Relaxed point defects in Y2AlN3 (Pnma)

Each is one defect in a periodic cell, named by the atoms that it adds and removes. Nearby atoms may have rearranged, and its site needn't be the most stable one. Unless it was free, the lattice is the bulk crystal's, which may come from another functional.

One N vacancy (Al12N35Y24), relaxed in r2SCAN:
71
Lattice="9.4308 -3.3539 0 0 -10.0616 0 0 -23.4771 -9.847" pbc="T T T"
Y 6.218 -32.694 -9.6
Y 6.223 -29.343 -9.597
Y 6.267 -25.999 -9.607
N 1.169 -29.378 -9.262
N 1.169 -25.962 -9.258
N 4.131 -29.349 -8.552
N 4.094 -22.637 -8.572
N 4.134 -25.99 -8.55
Y 9.333 -31.025 -8.254
Y 9.297 -27.715 -8.163
Y 9.292 -24.272 -8.169
Al 2.392 -29.351 -7.902
Al 2.394 -25.987 -7.897
Al 2.336 -22.638 -7.922
N 6.83 -31.024 -7.832
N 6.837 -27.675 -7.83
N 6.836 -24.314 -7.83
N 2.13 -17.608 -6.953
Al 7.085 -25.997 -6.881
N 2.11 -24.317 -6.942
Al 7.088 -22.631 -6.888
N 2.113 -20.956 -6.942
Al 7.087 -19.29 -6.882
Y 4.603 -24.312 -6.51
Y 4.601 -20.966 -6.512
Y 4.611 -17.608 -6.505
N 8.834 -22.649 -6.256
N 8.835 -19.277 -6.25
N 8.829 -25.994 -6.238
N 5.894 -22.634 -5.501
N 5.896 -19.292 -5.495
N 5.89 -15.929 -5.498
Y 1.482 -22.639 -5.173
Y 1.486 -19.285 -5.189
Y 1.479 -15.931 -5.171
Y 7.946 -20.957 -4.691
Y 7.969 -17.607 -4.665
Y 7.942 -14.261 -4.688
N 3.521 -14.253 -4.35
N 3.508 -20.947 -4.334
N 3.511 -17.628 -4.333
N 0.583 -17.627 -3.62
N 0.596 -14.253 -3.628
N 0.582 -10.881 -3.616
Y 4.822 -19.286 -3.362
Y 4.808 -15.932 -3.352
Y 4.809 -12.578 -3.355
Al 2.321 -14.254 -2.959
N 7.315 -19.287 -2.907
Al 2.314 -17.609 -2.945
N 7.31 -15.931 -2.905
N 7.315 -12.578 -2.923
Al 2.313 -10.9 -2.943
Al 7.047 -14.267 -1.968
N 2.594 -12.578 -2.014
Al 7.06 -10.888 -1.969
Al 7.059 -7.546 -1.97
N 2.593 -5.867 -2.017
N 2.523 -9.223 -1.935
Y 0.036 -9.226 -1.785
Y 0.107 -12.569 -1.538
Y 0.109 -5.876 -1.539
N 5.324 -14.253 -1.305
N 5.338 -10.901 -1.311
N 5.327 -7.549 -1.315
N 8.267 -14.213 -0.574
N 8.274 -10.941 -0.575
N 8.238 -7.545 -0.562
Y 3.35 -10.933 -0.264
Y 3.336 -7.52 -0.269
Y 3.283 -4.187 -0.251
